Relaxed crystal structures

BaTi(AsO4)2 (C2/m), relaxed in r2SCAN:
{"group": "C2/m", "cell": {"a": 8.373, "b": 5.444, "c": 7.82, "beta": 94.43}, "sites": [["Ba", "2a", 0, 0, 0], ["Ti", "2c", 0, 0, 0.5], ["As", "4i", 0.3702, 0, 0.7052], ["O", "4i", 0.2261, 0, 0.5433], ["O", "4i", 0.3118, 0, 0.9032], ["O", "8j", 0.0134, 0.2477, 0.3175]]}

AgTi2(AsO4)3 (R-3c), relaxed in r2SCAN:
{"group": "R-3c", "cell": {"a": 8.881, "c": 22.563}, "sites": [["Ag", "6b", 0, 0, 0], ["Ti", "12c", 0, 0, 0.1439], ["As", "18e", 0.2855, 0, 0.25], ["O", "36f", 0.1652, -0.0281, 0.1892], ["O", "36f", 0.1844, 0.1549, 0.0877]]}

LiMoO2(AsO4) (Pna21), relaxed in r2SCAN:
{"group": "Pna2_1", "cell": {"a": 10.278, "b": 7.554, "c": 6.521}, "sites": [["Li", "4a", 0.0573, 0.7195, 0], ["Mo", "4a", 0.8167, 0.0212, 0.1957], ["As", "4a", 0.1526, 0.0712, 0.2164], ["O", "4a", 0.0092, 0.1725, 0.2323], ["O", "4a", 0.78, 0.292, 0.233], ["O", "4a", 0.9084, 0.8323, 0.1694], ["O", "4a", 0.6603, 0.9468, 0.1834], ["O", "4a", 0.8334, 0.0532, 0.5011], ["O", "4a", 0.8313, 0.0848, 0.905]]}

CuWO2(AsO4) (Pnma), relaxed in r2SCAN:
{"group": "Pnma", "cell": {"a": 10.194, "b": 6.538, "c": 7.765}, "sites": [["Cu", "4c", 0.0185, 0.25, 0.1734], ["W", "4c", 0.317, 0.25, 0.9587], ["As", "4c", 0.1525, 0.25, 0.5638], ["O", "4c", 0.0062, 0.25, 0.6588], ["O", "4c", 0.1516, 0.25, 0.0234], ["O", "4c", 0.2773, 0.25, 0.7033], ["O", "4c", 0.3946, 0.25, 0.1629], ["O", "8d", 0.1715, 0.0492, 0.4274]]}

AgMoO2(AsO4) (Pnma), relaxed in r2SCAN:
{"group": "Pnma", "cell": {"a": 10.608, "b": 6.537, "c": 7.222}, "sites": [["Ag", "4c", -0.0372, 0.25, 0.0238], ["Mo", "4c", 0.329, 0.25, 0.9591], ["As", "4c", 0.1488, 0.25, 0.5504], ["O", "4c", 0.0182, 0.25, 0.6796], ["O", "4c", 0.1724, 0.25, 0.0152], ["O", "4c", 0.2864, 0.25, 0.6685], ["O", "4c", 0.4007, 0.25, 0.1727], ["O", "8d", 0.1547, 0.045, 0.4064]]}

AgMoO2(AsO4) (P-1), relaxed in r2SCAN:
{"group": "P-1", "cell": {"a": 5.203, "b": 6.33, "c": 7.684, "alpha": 93.37, "beta": 72.47, "gamma": 95.73}, "sites": [["Ag", "2i", 0.5484, 0.8135, 0.3481], ["Mo", "2i", 0.1615, 0.2525, 0.2562], ["As", "2i", 0.1821, 0.7379, 0.0744], ["O", "2i", 0.1194, 0.5522, 0.2394], ["O", "2i", 0.2824, 0.9559, 0.1879], ["O", "2i", 0.5619, 0.3307, 0.1005], ["O", "2i", 1.1064, 0.2356, -0.0274], ["O", "2i", 0.2605, 0.2794, 0.4497], ["O", "2i", 0.8275, 0.1568, 0.3399]]}

AgMoO2(AsO4) (P3), relaxed in r2SCAN:
{"group": "P3", "cell": {"a": 5.045, "c": 5.046}, "sites": [["Ag", "1a", 0, 0, 0], ["As", "1b", "1/3", "2/3", 0.4367], ["Mo", "1c", "2/3", "1/3", 0.519], ["O", "3d", 0.3941, 0.9989, 0.2627], ["O", "3d", 0.0205, 0.6343, 0.6757]]}

AgMoO2(AsO4) (Pna21), relaxed in r2SCAN:
{"group": "Pna2_1", "cell": {"a": 10.006, "b": 7.525, "c": 6.553}, "sites": [["Ag", "4a", 0.002, 0.6063, 0.016], ["Mo", "4a", 0.8183, 0.0474, 0.2401], ["As", "4a", 0.1617, 0.0402, 0.2468], ["O", "4a", 0.0201, 0.1581, 0.2548], ["O", "4a", 0.7991, 0.3327, 0.2507], ["O", "4a", 0.8872, 0.84, 0.2269], ["O", "4a", 0.6477, 0.0034, 0.254], ["O", "4a", 0.8342, 0.0946, 0.5401], ["O", "4a", 0.8283, 0.1022, 0.9483]]}
